Relaxed crystal structures

LaPt2Si2 (P4/nmm), no spin, relaxed in r2SCAN:
{"group": "P4/nmm", "origin": 2, "cell": {"a": 4.31, "c": 9.849}, "sites": [["La", "2c", 0.25, 0.25, 0.7435], ["Pt", "2a", 0.75, 0.25, 0], ["Pt", "2c", 0.25, 0.25, 0.3803], ["Si", "2b", 0.75, 0.25, 0.5], ["Si", "2c", 0.25, 0.25, 0.1282]]}

YAu2Si2 (I4/mmm), no spin, relaxed in r2SCAN:
{"group": "I4/mmm", "cell": {"a": 4.248, "c": 10.183}, "sites": [["Y", "2a", 0, 0, 0], ["Au", "4d", 0, 0.5, 0.25], ["Si", "4e", 0, 0, 0.3875]]}

YPt2Si2 (I4/mmm), no spin, relaxed in r2SCAN:
{"group": "I4/mmm", "cell": {"a": 4.209, "c": 9.942}, "sites": [["Y", "2a", 0, 0, 0], ["Si", "4d", 0, 0.5, 0.25], ["Pt", "4e", 0, 0, 0.3658]]}

LaPt2Si2 (I4/mmm), relaxed in r2SCAN:
{"group": "I4/mmm", "cell": {"a": 4.281, "c": 29.875}, "sites": [["La", "2a", 0, 0, 0], ["La", "4e", 0, 0, 0.3316], ["Pt", "8g", 0, 0.5, 0.0838], ["Pt", "4e", 0, 0, 0.2099], ["Si", "4d", 0, 0.5, 0.25], ["Si", "4e", 0, 0, 0.127], ["Si", "4e", 0, 0, 0.459]]}

LaPt2Si2 (P4/nmm), relaxed in r2SCAN:
{"group": "P4/nmm", "origin": 2, "cell": {"a": 4.288, "c": 19.877}, "sites": [["La", "2c", 0.25, 0.25, 0.8779], ["La", "2c", 0.25, 0.25, 0.3748], ["Pt", "2c", 0.25, 0.25, 0.0601], ["Pt", "4f", 0.75, 0.25, 0.2494], ["Pt", "2b", 0.75, 0.25, 0.5], ["Si", "2a", 0.75, 0.25, 0], ["Si", "2c", 0.25, 0.25, 0.1845], ["Si", "2c", 0.25, 0.25, 0.6874], ["Si", "2c", 0.25, 0.25, 0.5636]]}
